Relaxed surfaces of AsTl (P-3m1)

Miller indices refer to the conventional cell with roughly a = 3.6 Å, c = 27.4 Å. A slab's termination, or an adsorbate's site, needn't be the most stable one. Unless it was free, the lattice is the bulk crystal's, which may come from another functional.

A (0001) slab (6 As and 6 Tl atoms), relaxed in RPBE with the first 8 atoms held:
12
Lattice="3.5696 0 0 -1.7848 3.0913 0 0 0 40.8982" pbc="T T F"
As 0 0 11.482
As 1.785 1.03 12.893
Tl 0 2.061 15.643
Tl 0 0 18.446
Tl 1.785 1.03 21.215
Tl 0 2.061 23.965
Tl 0 0 26.735
Tl 1.785 1.03 29.537
As 1.785 1.03 4.325
As 0 2.061 5.735
As 0 2.061 32.871
As 0 0 34.283

A (0001) slab with CO added as an adsorbate (18 As, 1 C, 1 O and 18 Tl atoms), relaxed in RPBE with the first 30 atoms held:
38
Lattice="0 6.1827 0 -5.3544 3.0913 0 0 0 40.8982" pbc="T T F"
As 0 0 5.365
As -1.785 3.091 5.365
As -3.57 6.183 5.365
As -3.57 2.061 6.777
As 0 2.061 6.777
As -1.785 5.152 6.777
Tl -1.785 1.03 10.111
Tl -3.57 4.122 10.111
Tl 0 4.122 10.111
Tl 0 0 12.914
Tl -1.785 3.091 12.914
Tl -3.57 6.183 12.914
Tl -3.57 2.061 15.683
Tl 0 2.061 15.683
Tl -1.785 5.152 15.683
Tl -1.785 1.03 18.433
Tl -3.57 4.122 18.433
Tl 0 4.122 18.433
Tl 0 0 21.203
Tl -1.785 3.091 21.203
Tl -3.57 6.183 21.203
Tl -3.57 2.061 24.005
Tl 0 2.061 24.005
Tl -1.785 5.152 24.005
As -1.785 1.03 26.756
As -3.57 4.122 26.756
As 0 4.122 26.756
As 0 0 28.166
As -1.785 3.091 28.166
As -3.57 6.183 28.166
As -0.028 2.027 33.278
As -1.811 5.118 33.278
As -3.597 8.208 33.28
As -3.597 4.087 34.687
As -0.028 4.087 34.69
As -1.811 7.179 34.689
C -3.257 5.233 38.929
O -3.678 6.292 38.899

A (0001) slab (18 As and 18 Tl atoms), relaxed in RPBE with the first 30 atoms held:
36
Lattice="0 6.1827 0 -5.3544 3.0913 0 0 0 40.8982" pbc="T T F"
As -1.785 1.03 3.075
As -3.57 4.122 3.075
As 0 4.122 3.075
As -3.57 2.061 4.485
As 0 2.061 4.485
As -1.785 5.152 4.485
As 0 0 10.232
As -1.785 3.091 10.232
As -3.57 6.183 10.232
As -1.785 1.03 11.643
As -3.57 4.122 11.643
As 0 4.122 11.643
Tl -3.57 2.061 14.393
Tl 0 2.061 14.393
Tl -1.785 5.152 14.393
Tl 0 0 17.196
Tl -1.785 3.091 17.196
Tl -3.57 6.183 17.196
Tl -1.785 1.03 19.965
Tl -3.57 4.122 19.965
Tl 0 4.122 19.965
Tl -3.57 2.061 22.715
Tl 0 2.061 22.715
Tl -1.785 5.152 22.715
Tl 0 0 25.485
Tl -1.785 3.091 25.485
Tl -3.57 6.183 25.485
Tl -1.785 1.03 28.287
Tl -3.57 4.122 28.287
Tl 0 4.122 28.287
As -3.373 2.115 31.66
As -5.158 5.207 31.661
As -1.589 5.206 31.662
As -5.158 3.145 33.072
As -1.589 3.144 33.074
As -3.374 6.237 33.073

A (0001) slab with CO2H added as an adsorbate (18 As, 1 C, 1 H, 2 O and 18 Tl atoms), relaxed in RPBE with the first 30 atoms held:
40
Lattice="0 6.1827 0 -5.3544 3.0913 0 0 0 40.8982" pbc="T T F"
As -1.785 1.03 3.075
As -3.57 4.122 3.075
As 0 4.122 3.075
As -3.57 2.061 4.485
As 0 2.061 4.485
As -1.785 5.152 4.485
As 0 0 10.232
As -1.785 3.091 10.232
As -3.57 6.183 10.232
As -1.785 1.03 11.643
As -3.57 4.122 11.643
As 0 4.122 11.643
Tl -3.57 2.061 14.393
Tl 0 2.061 14.393
Tl -1.785 5.152 14.393
Tl 0 0 17.196
Tl -1.785 3.091 17.196
Tl -3.57 6.183 17.196
Tl -1.785 1.03 19.965
Tl -3.57 4.122 19.965
Tl 0 4.122 19.965
Tl -3.57 2.061 22.715
Tl 0 2.061 22.715
Tl -1.785 5.152 22.715
Tl 0 0 25.485
Tl -1.785 3.091 25.485
Tl -3.57 6.183 25.485
Tl -1.785 1.03 28.287
Tl -3.57 4.122 28.287
Tl 0 4.122 28.287
As -5.336 5.792 30.926
As -3.67 2.675 31.577
As -1.64 5.763 31.582
As -3.717 6.602 32.646
As -1.597 3.508 32.652
As -5.335 3.664 33.187
C -0.085 5.614 34.934
O -4.191 8.504 35.449
O -1.116 5.38 35.528
H -4.307 8.121 36.346

A (0001) slab with CO2H added as an adsorbate (18 As, 1 C, 1 H, 2 O and 18 Tl atoms), relaxed in RPBE with the first 30 atoms held:
40
Lattice="0 6.1827 0 -5.3544 3.0913 0 0 0 40.8982" pbc="T T F"
As -1.785 1.03 3.075
As -3.57 4.122 3.075
As 0 4.122 3.075
As -3.57 2.061 4.485
As 0 2.061 4.485
As -1.785 5.152 4.485
As 0 0 10.232
As -1.785 3.091 10.232
As -3.57 6.183 10.232
As -1.785 1.03 11.643
As -3.57 4.122 11.643
As 0 4.122 11.643
Tl -3.57 2.061 14.393
Tl 0 2.061 14.393
Tl -1.785 5.152 14.393
Tl 0 0 17.196
Tl -1.785 3.091 17.196
Tl -3.57 6.183 17.196
Tl -1.785 1.03 19.965
Tl -3.57 4.122 19.965
Tl 0 4.122 19.965
Tl -3.57 2.061 22.715
Tl 0 2.061 22.715
Tl -1.785 5.152 22.715
Tl 0 0 25.485
Tl -1.785 3.091 25.485
Tl -3.57 6.183 25.485
Tl -1.785 1.03 28.287
Tl -3.57 4.122 28.287
Tl 0 4.122 28.287
As -3.01 1.742 30.926
As -4.879 4.735 31.538
As -1.18 4.957 31.539
As -1.48 2.752 32.627
As -3.119 6.095 32.628
As -4.82 2.789 33.15
C -0.404 0.241 35.017
O -1.433 0.834 35.235
H -4.187 2.428 35.691
O -4.979 2.883 36.043
